Relaxed point defects in Pt2Ge5 (C2/c)

Each is one defect in a periodic cell, named by the atoms that it adds and removes. Nearby atoms may have rearranged, and its site needn't be the most stable one. Unless it was free, the lattice is the bulk crystal's, which may come from another functional.

Ga in place of one Pt atom (GaGe60Pt23), relaxed in r2SCAN:
84
Lattice="-4.7649 9.4109 -5.9002 4.7649 9.4109 5.9002 13.4085 0 -0.0307" pbc="T T T"
Ge 5.555 8.63 -4.56
Ge 8.078 9.045 -4.407
Ge 4.038 11.777 -4.312
Ge -2.653 8.523 -4.219
Pt -0.349 7.796 -3.567
Pt 6.311 10.967 -3.616
Ge 8.924 5.509 -3.159
Ge 2.201 8.66 -3.146
Ge 8.8 11.801 -3.144
Ge 6.451 7.036 -2.773
Ge -0.279 10.175 -2.772
Ge 6.417 13.337 -2.786
Pt 2.339 4.728 -2.314
Pt 9.06 7.87 -2.337
Pt 2.359 11.012 -2.315
Pt 9.039 14.151 -2.339
Ge 4.593 3.923 -1.6
Ge 11.326 7.076 -1.607
Ge 4.607 10.185 -1.603
Ge 11.31 13.335 -1.643
Ge 7.165 3.466 -1.487
Ge 0.507 6.58 -1.467
Ge 7.187 9.75 -1.475
Ge 0.487 12.881 -1.471
Ge 7.193 16.025 -1.484
Ge 3.079 7.062 -1.362
Ge 9.783 10.205 -1.399
Ge 9.783 16.46 -1.364
Ge 9.738 3.918 -1.343
Ge 3.079 13.323 -1.341
Pt 12.026 4.764 -0.66
Pt 12.035 11.015 -0.661
Pt 12.055 17.283 -0.655
Pt 5.349 1.589 -0.642
Pt 5.34 7.866 -0.642
Pt 5.347 14.148 -0.641
Ge 7.953 0.763 -0.207
Ge 1.118 3.91 -0.199
Ge 7.927 7.034 -0.2
Ge 1.257 10.17 -0.189
Ge 7.953 13.318 -0.19
Ge 1.24 16.447 -0.193
Ge 11.794 2.422 0.068
Ge 5.476 5.515 0.182
Ge 12.192 8.665 0.168
Ge 5.478 11.791 0.167
Ge 12.181 14.925 0.15
Ge 5.497 18.052 0.187
Pt 8.067 4.682 0.627
Pt 1.372 7.81 0.624
Pt 8.076 10.961 0.623
Pt 1.38 14.086 0.636
Pt 8.091 17.23 0.614
Ga 1.459 1.518 0.708
Ge 3.738 2.401 1.325
Ge 10.332 5.524 1.33
Ge 3.637 8.636 1.324
Ge 10.35 11.777 1.322
Ge 3.649 14.921 1.324
Ge 12.929 12.224 1.445
Ge 6.253 2.8 1.481
Ge 12.931 5.968 1.46
Ge 6.23 9.065 1.458
Ge 6.241 15.345 1.471
Ge 2.107 5.47 1.591
Ge 8.827 8.643 1.574
Ge 2.1 11.767 1.6
Ge 8.826 14.909 1.598
Pt 4.395 4.711 2.331
Pt 11.08 7.822 2.309
Pt 4.374 10.956 2.306
Pt 11.095 14.096 2.298
Ge 13.685 8.643 2.74
Ge 6.973 5.501 2.772
Ge 6.95 11.802 2.754
Ge 4.503 7.062 3.131
Ge 11.22 10.179 3.108
Ge 4.483 13.325 3.121
Pt 13.808 11.001 3.546
Pt 7.111 7.857 3.572
Ge 16.105 10.133 4.192
Ge 9.383 7.049 4.292
Ge 5.324 9.77 4.406
Ge 7.98 10.129 4.359

Ga in place of one Ge atom (GaGe59Pt24), relaxed in r2SCAN:
84
Lattice="-4.7649 9.4109 -5.9002 4.7649 9.4109 5.9002 13.4085 0 -0.0307" pbc="T T T"
Ge 5.571 8.63 -4.576
Ge 8.159 9.089 -4.452
Ge -2.662 8.63 -4.297
Ge 4.04 11.765 -4.319
Pt -0.397 7.809 -3.581
Pt 6.307 10.95 -3.607
Ge 8.916 5.515 -3.161
Ge 8.912 11.794 -3.155
Ge 2.204 8.653 -3.147
Ge 6.435 7.033 -2.788
Ge -0.266 10.169 -2.768
Ge 6.451 13.311 -2.797
Pt 2.328 4.734 -2.322
Pt 9.043 7.874 -2.341
Pt 2.337 11.015 -2.333
Pt 9.041 14.152 -2.336
Ge 4.599 3.918 -1.617
Ge 11.304 7.054 -1.634
Ge 4.601 10.19 -1.625
Ge 11.309 13.324 -1.63
Ge 7.189 3.468 -1.494
Ge 0.473 6.584 -1.458
Ge 7.188 9.73 -1.496
Ge 0.485 12.879 -1.479
Ge 7.201 15.995 -1.515
Ge 9.773 3.913 -1.373
Ge 3.063 7.055 -1.362
Ge 9.773 10.193 -1.367
Ge 3.075 13.329 -1.356
Ge 9.779 16.465 -1.37
Pt 12.042 4.741 -0.668
Pt 12.037 11.006 -0.656
Pt 5.346 14.145 -0.651
Pt 12.04 17.285 -0.663
Pt 5.337 1.604 -0.64
Pt 5.332 7.873 -0.649
Ge 7.94 0.758 -0.205
Ge 1.223 3.9 -0.177
Ge 7.951 7.033 -0.196
Ge 1.234 10.171 -0.189
Ge 7.941 13.305 -0.195
Ge 1.239 16.444 -0.185
Ge 12.17 2.383 0.151
Ge 5.462 5.517 0.174
Ge 12.169 8.64 0.155
Ge 5.471 11.785 0.163
Ge 12.167 14.926 0.158
Ge 5.47 18.064 0.174
Pt 1.367 1.539 0.634
Pt 8.1 4.681 0.618
Pt 1.358 7.809 0.629
Pt 8.068 10.947 0.62
Pt 1.38 14.088 0.633
Pt 8.071 17.22 0.608
Ge 3.634 2.354 1.346
Ge 10.385 5.488 1.319
Ge 3.632 8.63 1.334
Ge 10.334 11.766 1.328
Ge 3.638 14.906 1.344
Ga 12.924 5.973 1.448
Ge 12.924 12.227 1.448
Ge 6.219 2.834 1.464
Ge 6.219 9.084 1.464
Ge 6.219 15.357 1.464
Ge 2.054 5.488 1.608
Ge 8.806 8.63 1.593
Ge 2.105 11.766 1.599
Ge 8.801 14.906 1.583
Pt 4.339 4.681 2.309
Pt 11.081 7.809 2.298
Pt 4.371 10.947 2.307
Pt 11.059 14.088 2.294
Ge 13.679 8.64 2.741
Ge 6.977 5.517 2.753
Ge 6.968 11.785 2.764
Ge 4.488 7.033 3.123
Ge 11.205 10.171 3.116
Ge 4.498 13.305 3.122
Pt 7.107 7.873 3.576
Pt 13.81 11.006 3.552
Ge 9.376 7.055 4.289
Ge 16.075 10.193 4.264
Ge 5.251 9.73 4.423
Ge 7.837 10.19 4.552

One interstitial H atom (Ge30HPt12), relaxed in r2SCAN with the lattice free:
43
Lattice="4.7808 -3.1343 5.91 -8.6599 -3.1023 5.9476 -11.4789 -6.2954 -5.9319" pbc="T T T"
Ge -11.942 -6.601 -4.466
Pt -11.041 -7.839 -2.388
Ge -10.322 -5.534 -1.381
Ge -3.586 -1.878 -1.244
Pt -8.071 -4.706 -0.659
Pt -14.77 -7.848 -0.643
Ge -12.207 -8.68 -0.249
Ge -5.448 -5.582 -0.239
Ge -7.914 -7.057 0.178
Pt -5.295 -7.938 0.586
Ge -11.304 -7.113 1.522
Ge -13.896 -6.61 1.471
Ge -7.189 -3.512 1.46
Ge -4.584 -3.963 1.559
Pt -9.055 -7.887 2.308
Pt -2.303 -4.769 2.294
Ge 0.262 -3.872 2.634
Ge -13.155 -10.273 2.712
Ge -6.382 -7.068 2.732
Ge -15.636 -8.675 3.144
Ge -8.887 -5.537 3.132
Ge -2.164 -2.43 3.166
Pt -13.023 -7.95 3.514
Pt -6.253 -4.712 3.553
H -12.165 -6.62 4.165
Ge -10.713 -8.708 4.261
Ge -3.987 -5.517 4.274
Ge 2.733 -2.311 4.267
Ge -8.116 -9.097 4.408
Ge -1.423 -6.041 4.409
Ge -5.548 -2.393 4.55
Pt -9.89 -4.645 5.298
Ge -7.374 -5.533 5.703
Ge -9.896 -7.042 6.053
Ge -3.152 -3.922 6.094
Pt -7.252 -7.899 6.526
Pt -0.524 -4.757 6.51
Ge -11.698 -10.207 7.263
Ge -4.989 -7.072 7.257
Ge 1.723 -3.93 7.362
Ge -6.525 -3.943 7.503
Pt -4.261 -4.742 8.247
Ge -3.339 -5.968 10.347

One interstitial C atom (CGe50Pt20), relaxed in r2SCAN with the lattice free:
71
Lattice="8.7017 3.1656 -5.9583 6.7162 -9.3758 0.0001 3.8811 -6.2346 -11.8701" pbc="T T T"
Ge 12.101 -3.368 -16.346
Pt 16.949 -10.89 -15.467
Ge 12.807 -6.936 -15.081
Ge 10.352 -5.453 -14.646
Pt 12.969 -10.894 -14.254
Pt 12.975 -4.581 -14.233
Ge 15.232 -11.682 -13.453
Ge 11.126 -2.744 -13.384
Ge 11.051 -9.06 -13.344
Ge 13.61 -8.569 -13.319
Ge 6.969 -5.435 -13.254
Pt 9.207 -10.882 -12.506
Pt 9.229 -4.636 -12.506
Pt 15.728 -7.74 -12.447
Ge 11.897 -11.746 -12.104
Ge 11.859 -5.449 -12.092
Ge 9.375 -13.221 -11.658
Ge 16.12 -10.076 -11.667
Ge 9.356 -6.988 -11.667
Pt 11.961 -7.817 -11.267
Pt 5.292 -4.721 -11.269
Ge 7.491 -10.113 -10.536
Ge 14.209 -7.018 -10.495
Ge 7.548 -3.903 -10.519
Ge 10.154 -9.686 -10.415
Ge 10.162 -3.412 -10.431
Ge 12.775 -10.143 -10.319
Ge 5.992 -7.024 -10.25
Ge 12.746 -3.842 -10.292
Pt 8.304 -1.597 -9.556
Pt 8.261 -7.854 -9.518
Ge 4.155 -3.829 -9.163
Ge 10.948 -6.957 -9.108
Ge 10.902 -0.697 -9.145
Ge 8.053 -11.715 -8.75
Ge 15.123 -8.612 -8.717
Ge 8.406 -5.489 -8.712
Pt 11.264 -10.874 -8.363
Pt 11.051 -4.603 -8.291
Ge 6.486 -8.598 -7.503
Ge 13.318 -5.415 -7.547
Ge 9.226 -2.791 -7.458
Ge 6.657 -2.358 -7.492
C 9.153 -10.839 -7.423
Ge 9.133 -8.876 -7.415
Ge 5.027 -5.409 -7.355
Ge 11.803 -8.569 -7.336
Ge 11.795 -2.286 -7.349
Pt 14.033 -7.738 -6.569
Pt 7.296 -4.668 -6.554
Ge 9.892 -5.479 -6.168
Ge 9.946 0.798 -6.162
Ge 3.541 -2.328 -6.094
Ge 7.351 -7.003 -5.722
Ge 7.467 -0.718 -5.733
Pt 10.074 -7.834 -5.36
Pt 10.051 -1.561 -5.366
Pt 3.325 -4.67 -5.345
Ge 12.336 -6.998 -4.592
Ge 5.632 -3.939 -4.547
Ge 8.198 -3.401 -4.473
Ge 8.119 -9.725 -4.425
Ge 10.767 -3.904 -4.383
Ge 4.094 -0.712 -4.313
Pt 6.307 -7.879 -3.582
Pt 6.361 -1.588 -3.578
Ge 8.975 -7.008 -3.212
Ge 6.477 -5.526 -2.756
Pt 2.356 -1.517 -2.341
Ge 4.604 -2.327 -1.616
Ge 7.205 -9.087 -1.479

One interstitial Co atom (CoGe50Pt20), relaxed in r2SCAN with the lattice free:
71
Lattice="8.6185 3.154 -5.9379 6.6923 -9.4504 0.0027 3.8455 -6.2968 -11.8712" pbc="T T T"
Co 16.183 -8.963 -16.794
Ge 11.946 -3.52 -16.343
Pt 16.914 -11.181 -15.398
Ge 12.727 -7.049 -15.008
Ge 10.24 -5.557 -14.661
Pt 12.922 -10.998 -14.256
Pt 12.856 -4.688 -14.201
Ge 15.161 -11.81 -13.466
Ge 10.999 -9.116 -13.373
Ge 8.392 -8.632 -13.446
Ge 11.054 -2.891 -13.314
Ge 13.594 -8.68 -13.25
Ge 6.91 -5.484 -13.248
Pt 9.279 -10.94 -12.588
Pt 15.863 -7.863 -12.521
Pt 9.164 -4.682 -12.504
Ge 11.793 -11.809 -12.113
Ge 11.802 -5.544 -12.052
Ge 9.308 -13.382 -11.765
Ge 16.006 -10.216 -11.674
Ge 9.337 -7.04 -11.69
Pt 11.919 -7.911 -11.263
Pt 5.175 -4.703 -11.259
Ge 7.33 -9.908 -10.74
Ge 14.17 -7.114 -10.51
Ge 7.452 -3.931 -10.534
Ge 10.016 -9.813 -10.374
Ge 10.046 -3.452 -10.392
Ge 12.62 -10.242 -10.285
Ge 5.895 -6.996 -10.259
Ge 12.636 -3.943 -10.254
Pt 8.169 -7.868 -9.56
Pt 8.191 -1.615 -9.548
Ge 10.803 -7.092 -9.128
Ge 4.118 -3.925 -9.073
Ge 10.886 -0.785 -9.017
Ge 8.34 -11.902 -8.695
Ge 15.035 -8.711 -8.719
Ge 8.323 -5.523 -8.74
Pt 10.951 -11.01 -8.272
Pt 10.917 -4.738 -8.332
Ge 6.503 -8.681 -7.559
Ge 13.201 -5.556 -7.599
Ge 6.519 -2.365 -7.551
Ge 9.075 -9.153 -7.455
Ge 9.112 -2.828 -7.458
Ge 11.651 -8.68 -7.325
Ge 5.001 -5.503 -7.303
Ge 11.702 -2.526 -7.208
Pt 13.895 -7.864 -6.579
Pt 7.26 -4.688 -6.578
Ge 9.819 -5.587 -6.193
Ge 3.177 -2.408 -6.116
Ge 9.797 0.841 -6.129
Ge 7.366 -7.066 -5.781
Ge 7.337 -0.774 -5.759
Pt 9.978 -7.939 -5.332
Pt 3.285 -4.767 -5.282
Pt 9.827 -1.527 -5.33
Ge 12.217 -7.122 -4.567
Ge 5.57 -3.935 -4.598
Ge 8.121 -9.775 -4.482
Ge 8.14 -3.426 -4.474
Ge 10.7 -4.1 -4.347
Ge 4.004 -0.794 -4.326
Pt 6.299 -7.919 -3.636
Pt 6.259 -1.613 -3.601
Ge 8.89 -7.066 -3.188
Ge 6.435 -5.544 -2.838
Pt 2.292 -1.518 -2.338
Ge 7.185 -9.112 -1.518

One interstitial N atom (Ge50NPt20), relaxed in r2SCAN with the lattice free:
71
Lattice="8.7608 3.1513 -5.97 6.7569 -9.372 -0.0284 3.9447 -6.2392 -11.8569" pbc="T T T"
Ge 12.172 -3.356 -16.32
Pt 17.09 -10.877 -15.473
Ge 12.918 -6.94 -15.08
Ge 10.421 -5.471 -14.639
Pt 13.098 -10.922 -14.288
Pt 13.075 -4.588 -14.227
Ge 15.366 -11.693 -13.479
Ge 11.108 -9.05 -13.36
Ge 11.228 -2.754 -13.396
Ge 13.664 -8.6 -13.311
Ge 7.037 -5.452 -13.246
Pt 9.309 -10.875 -12.498
Pt 15.77 -7.738 -12.457
Pt 9.301 -4.656 -12.499
Ge 12.016 -11.758 -12.141
Ge 11.929 -5.462 -12.102
Ge 16.247 -10.075 -11.701
Ge 9.482 -13.214 -11.638
Ge 9.412 -7.003 -11.622
Pt 11.997 -7.827 -11.254
Pt 5.359 -4.727 -11.252
Ge 7.59 -10.084 -10.531
Ge 14.276 -7.034 -10.511
Ge 7.625 -3.914 -10.519
Ge 12.954 -10.121 -10.421
Ge 10.319 -9.77 -10.406
Ge 10.252 -3.436 -10.444
Ge 12.845 -3.844 -10.32
Ge 6.019 -7.036 -10.247
Pt 8.403 -1.604 -9.566
Pt 8.261 -7.853 -9.477
Ge 11.015 -0.704 -9.195
Ge 11.034 -6.934 -9.112
Ge 4.265 -3.807 -9.133
Ge 8.04 -11.705 -8.725
Ge 15.247 -8.613 -8.742
Ge 8.446 -5.496 -8.696
Pt 11.561 -10.865 -8.413
Pt 11.145 -4.603 -8.301
Ge 9.395 -8.96 -7.558
Ge 13.421 -5.404 -7.567
Ge 6.559 -8.58 -7.513
Ge 9.377 -2.792 -7.48
Ge 6.842 -2.377 -7.462
Ge 11.953 -8.57 -7.398
Ge 11.909 -2.279 -7.375
N 9.021 -10.864 -7.334
Ge 5.095 -5.426 -7.35
Pt 14.154 -7.737 -6.586
Pt 7.353 -4.678 -6.535
Ge 3.661 -2.339 -6.281
Ge 9.954 -5.505 -6.191
Ge 10.007 0.778 -6.188
Ge 7.443 -7.031 -5.737
Ge 7.555 -0.717 -5.698
Pt 10.1 -7.881 -5.402
Pt 3.368 -4.645 -5.378
Pt 10.15 -1.579 -5.367
Ge 12.382 -7.013 -4.642
Ge 5.67 -3.942 -4.553
Ge 8.14 -9.706 -4.47
Ge 8.253 -3.398 -4.481
Ge 10.83 -3.935 -4.404
Ge 4.084 -0.779 -4.386
Pt 6.341 -7.871 -3.59
Pt 6.354 -1.59 -3.595
Ge 9.035 -7.027 -3.251
Ge 6.535 -5.521 -2.763
Pt 2.358 -1.52 -2.374
Ge 4.607 -2.3 -1.619
Ge 7.248 -9.085 -1.498

One interstitial B atom (BGe50Pt20), relaxed in r2SCAN with the lattice free:
71
Lattice="8.678 3.1651 -5.9411 6.7125 -9.3827 0.0177 3.8458 -6.241 -11.8758" pbc="T T T"
Ge 12.038 -3.381 -16.342
Pt 16.906 -10.921 -15.479
Ge 12.759 -6.952 -15.06
Ge 10.309 -5.452 -14.637
Pt 12.916 -10.899 -14.224
Pt 12.914 -4.589 -14.22
Ge 15.188 -11.695 -13.445
Ge 11.076 -2.736 -13.367
Ge 11.017 -9.067 -13.305
Ge 13.592 -8.581 -13.307
Ge 6.929 -5.438 -13.241
Pt 9.179 -10.891 -12.51
Pt 15.739 -7.761 -12.46
Pt 9.192 -4.637 -12.498
Ge 11.847 -11.745 -12.073
Ge 11.823 -5.466 -12.067
Ge 9.339 -13.242 -11.682
Ge 16.103 -10.09 -11.655
Ge 9.329 -6.99 -11.675
Pt 5.227 -4.721 -11.267
Pt 11.937 -7.832 -11.238
Ge 7.441 -10.095 -10.582
Ge 14.208 -7.041 -10.491
Ge 7.502 -3.9 -10.523
Ge 10.085 -9.703 -10.37
Ge 10.123 -3.429 -10.411
Ge 12.72 -10.157 -10.277
Ge 5.941 -7.018 -10.256
Ge 12.706 -3.867 -10.267
Pt 8.277 -1.597 -9.558
Pt 8.213 -7.824 -9.545
Ge 10.92 -6.992 -9.076
Ge 4.102 -3.846 -9.143
Ge 10.871 -0.708 -9.104
Ge 8.019 -11.733 -8.835
Ge 15.088 -8.621 -8.696
Ge 8.372 -5.475 -8.71
Pt 11.194 -10.905 -8.313
Pt 11.001 -4.627 -8.263
Ge 6.457 -8.635 -7.56
Ge 13.28 -5.435 -7.533
Ge 9.186 -2.792 -7.456
Ge 6.614 -2.373 -7.473
B 9.133 -10.804 -7.416
Ge 9.098 -8.751 -7.397
Ge 11.771 -8.616 -7.267
Ge 4.994 -5.424 -7.329
Ge 11.76 -2.303 -7.305
Pt 13.999 -7.75 -6.543
Pt 7.278 -4.686 -6.541
Ge 9.863 -5.477 -6.13
Ge 9.916 0.803 -6.143
Ge 3.533 -2.348 -6.008
Ge 7.319 -7.034 -5.73
Ge 7.446 -0.727 -5.725
Pt 10.005 -1.557 -5.356
Pt 10.06 -7.821 -5.291
Pt 3.311 -4.7 -5.309
Ge 12.319 -7.008 -4.558
Ge 5.616 -3.932 -4.543
Ge 8.183 -3.412 -4.452
Ge 8.157 -9.73 -4.448
Ge 10.755 -3.889 -4.344
Ge 4.107 -0.708 -4.262
Pt 6.294 -7.893 -3.581
Pt 6.38 -1.586 -3.547
Ge 8.942 -7.012 -3.162
Ge 6.468 -5.533 -2.752
Pt 2.346 -1.517 -2.336
Ge 4.6 -2.329 -1.608
Ge 7.201 -9.095 -1.483

One interstitial O atom (Ge50OPt20), relaxed in r2SCAN with the lattice free:
71
Lattice="8.6097 3.1631 -5.9624 6.6748 -9.4174 0.019 3.8261 -6.2607 -11.914" pbc="T T T"
Ge 11.933 -3.426 -16.381
Pt 16.777 -11.061 -15.495
Ge 12.728 -7.013 -15.114
Ge 10.255 -5.502 -14.699
Pt 12.846 -10.909 -14.268
Pt 12.851 -4.659 -14.262
Ge 15.083 -11.751 -13.509
Ge 11.019 -9.095 -13.404
Ge 10.996 -2.837 -13.385
Ge 13.589 -8.587 -13.29
Ge 6.88 -5.447 -13.294
Pt 9.146 -10.925 -12.553
Pt 9.136 -4.648 -12.553
Pt 15.796 -7.83 -12.358
Ge 11.757 -11.769 -12.125
Ge 11.781 -5.509 -12.097
Ge 9.255 -13.269 -11.663
Ge 9.296 -6.996 -11.739
Ge 15.937 -10.193 -11.644
Pt 11.847 -7.875 -11.268
Pt 5.215 -4.706 -11.312
Ge 7.361 -9.925 -10.854
Ge 7.465 -3.903 -10.55
Ge 14.106 -7.063 -10.48
Ge 10.028 -9.71 -10.41
Ge 10.043 -3.438 -10.438
Ge 12.592 -10.194 -10.296
Ge 5.895 -7.026 -10.293
Ge 12.621 -3.893 -10.292
Pt 8.197 -7.801 -9.599
Pt 8.159 -1.597 -9.549
O 7.411 -10.997 -9.432
Ge 4.195 -3.874 -9.164
Ge 10.764 -7.002 -9.116
Ge 10.817 -0.713 -9.125
Ge 14.979 -8.657 -8.693
Ge 8.301 -5.481 -8.725
Ge 8.395 -12.038 -8.404
Pt 10.913 -10.936 -8.29
Pt 10.927 -4.639 -8.304
Ge 9.029 -9.101 -7.465
Ge 6.494 -8.645 -7.506
Ge 13.168 -5.458 -7.517
Ge 9.069 -2.831 -7.498
Ge 6.483 -2.341 -7.548
Ge 11.619 -8.609 -7.332
Ge 4.954 -5.483 -7.336
Ge 11.651 -2.329 -7.328
Pt 13.848 -7.798 -6.552
Pt 7.2 -4.66 -6.575
Ge 9.811 -5.514 -6.154
Ge 9.775 0.832 -6.183
Ge 3.21 -2.351 -6.086
Ge 7.32 -0.741 -5.771
Ge 7.348 -7.019 -5.749
Pt 9.843 -1.55 -5.439
Pt 9.941 -7.875 -5.33
Pt 3.288 -4.725 -5.329
Ge 12.199 -7.085 -4.572
Ge 5.56 -3.925 -4.583
Ge 8.149 -3.436 -4.485
Ge 8.107 -9.702 -4.416
Ge 10.727 -3.88 -4.409
Ge 4.025 -0.741 -4.312
Pt 6.262 -7.893 -3.593
Pt 6.286 -1.602 -3.597
Ge 8.87 -7.01 -3.166
Ge 6.385 -5.53 -2.783
Pt 2.321 -1.507 -2.34
Ge 4.606 -2.318 -1.64
Ge 7.131 -9.083 -1.458

One interstitial He atom (Ge50HePt20), relaxed in r2SCAN with the lattice free:
71
Lattice="8.7458 3.1968 -6.0131 6.6888 -9.3752 -0.0398 3.9535 -6.2212 -11.862" pbc="T T T"
Ge 14.83 -10.051 -16.296
Ge 11.62 -3.681 -16.269
Ge 15.782 -13.189 -15.607
Pt 17.137 -10.849 -15.537
Ge 13.101 -6.927 -15.122
Ge 10.645 -5.578 -14.551
Pt 13.003 -10.793 -14.254
Pt 13.119 -4.542 -14.328
Ge 15.243 -11.64 -13.566
Ge 11.201 -8.965 -13.409
Ge 13.806 -8.505 -13.277
Ge 11.212 -2.66 -13.338
Ge 7.018 -5.413 -13.241
Pt 16.097 -7.691 -12.64
Pt 9.306 -4.604 -12.558
Pt 9.324 -10.889 -12.524
Ge 11.91 -11.642 -12.109
Ge 11.998 -5.412 -12.147
Ge 16.236 -10.04 -11.778
Ge 9.471 -13.293 -11.724
Ge 9.398 -6.954 -11.692
Pt 12.095 -7.751 -11.297
Pt 5.381 -4.616 -11.296
Ge 14.394 -6.949 -10.653
Ge 7.614 -10.112 -10.565
Ge 7.62 -3.86 -10.561
Ge 10.208 -3.401 -10.456
Ge 10.211 -9.608 -10.443
Ge 12.811 -3.772 -10.365
Ge 12.797 -10.075 -10.31
Ge 5.903 -6.919 -10.278
Pt 8.392 -1.56 -9.652
Pt 8.225 -7.8 -9.613
Ge 11.043 -0.67 -9.17
Ge 11.099 -6.953 -9.109
Ge 4.247 -3.856 -9.149
Ge 15.247 -8.576 -8.913
Ge 8.474 -11.683 -8.764
Ge 8.474 -5.478 -8.791
Pt 11.084 -10.84 -8.333
Pt 11.056 -4.586 -8.337
Ge 13.425 -5.413 -7.813
Ge 6.656 -8.573 -7.618
Ge 6.657 -2.306 -7.628
Ge 9.283 -8.956 -7.525
Ge 9.239 -2.742 -7.511
Ge 11.849 -2.289 -7.375
Ge 5.08 -5.418 -7.348
Ge 11.853 -8.512 -7.206
Pt 14.262 -7.758 -6.779
Pt 7.353 -4.619 -6.625
Ge 9.85 -5.452 -6.204
Ge 3.264 -2.311 -6.178
Ge 10.064 0.845 -6.214
He 12.193 -5.89 -5.925
Ge 7.532 -0.709 -5.851
Ge 7.405 -6.984 -5.794
Pt 10.149 -1.533 -5.414
Pt 10.052 -7.794 -5.314
Pt 3.398 -4.651 -5.313
Ge 5.68 -3.875 -4.649
Ge 8.251 -9.673 -4.526
Ge 8.295 -3.392 -4.538
Ge 4.14 -0.76 -4.365
Pt 6.415 -1.574 -3.707
Pt 6.338 -7.826 -3.64
Ge 8.833 -6.957 -3.178
Ge 6.452 -5.45 -2.821
Pt 2.387 -1.509 -2.355
Ge 4.66 -2.346 -1.654
Ge 7.193 -9.069 -1.458

One interstitial Cl atom (ClGe50Pt20), relaxed in r2SCAN with the lattice free:
71
Lattice="9.0748 3.1498 -6.0905 6.9582 -9.447 -0.1326 4.2461 -6.2883 -11.8914" pbc="T T T"
Cl 16.188 -8.814 -17.21
Ge 12.93 -3.64 -16.414
Ge 15.8 -10.961 -16.083
Pt 18.277 -11.147 -15.84
Ge 14.163 -6.956 -15.315
Ge 10.75 -5.639 -14.763
Pt 13.889 -11.045 -14.466
Pt 13.998 -4.687 -14.39
Ge 11.738 -8.986 -13.659
Ge 14.438 -8.669 -13.439
Ge 11.072 -2.479 -13.366
Ge 7.391 -5.627 -13.324
Ge 15.54 -11.807 -12.788
Pt 10.113 -10.988 -12.817
Ge 12.428 -5.599 -12.673
Pt 9.699 -4.7 -12.648
Ge 12.54 -11.839 -12.286
Ge 9.97 -13.349 -11.96
Ge 9.897 -7.107 -11.858
Ge 17.073 -10.036 -11.785
Pt 12.615 -7.822 -11.597
Pt 5.831 -4.8 -11.392
Ge 11.522 -4.034 -10.948
Ge 8.082 -3.997 -10.666
Ge 13.113 -10.109 -10.566
Ge 10.029 -10.119 -10.443
Ge 6.501 -7.137 -10.366
Ge 14.302 -6.682 -10.2
Pt 8.474 -1.572 -9.859
Pt 8.891 -7.862 -9.68
Ge 11.542 -0.747 -9.453
Ge 11.334 -7.145 -9.414
Ge 4.772 -3.98 -9.271
Ge 7.611 -10.014 -9.222
Ge 15.458 -8.745 -9.007
Ge 9.254 -11.986 -8.759
Ge 8.856 -5.471 -8.833
Pt 11.724 -11.027 -8.66
Pt 11.327 -4.671 -8.508
Ge 12.946 -2.587 -8.156
Ge 10.1 -2.424 -8.073
Ge 13.51 -5.784 -7.92
Ge 7.05 -2.407 -7.791
Ge 12.125 -8.726 -7.581
Ge 5.277 -5.527 -7.404
Ge 9.058 -8.733 -7.297
Pt 14.573 -7.86 -6.828
Pt 7.599 -4.72 -6.758
Pt 7.904 -10.959 -6.735
Ge 6.389 -8.863 -6.471
Ge 10.3 0.814 -6.494
Ge 10.463 -5.451 -6.348
Ge 3.638 -2.3 -6.347
Ge 8.056 -6.937 -5.877
Ge 7.436 -0.797 -5.875
Pt 9.73 -1.499 -5.724
Pt 10.684 -7.847 -5.605
Pt 3.647 -4.727 -5.541
Ge 12.997 -7.186 -4.879
Ge 6.029 -3.863 -4.851
Ge 8.851 -3.667 -4.794
Ge 4.068 -0.704 -4.455
Ge 7.945 -10.266 -4.269
Ge 4.826 -6.524 -4.208
Pt 6.936 -7.882 -3.861
Pt 6.293 -1.614 -3.765
Ge 9.497 -7.203 -3.43
Ge 7.125 -5.436 -3.017
Pt 2.663 -1.622 -2.453
Ge 4.855 -2.451 -1.708
Ge 7.051 -8.815 -1.474
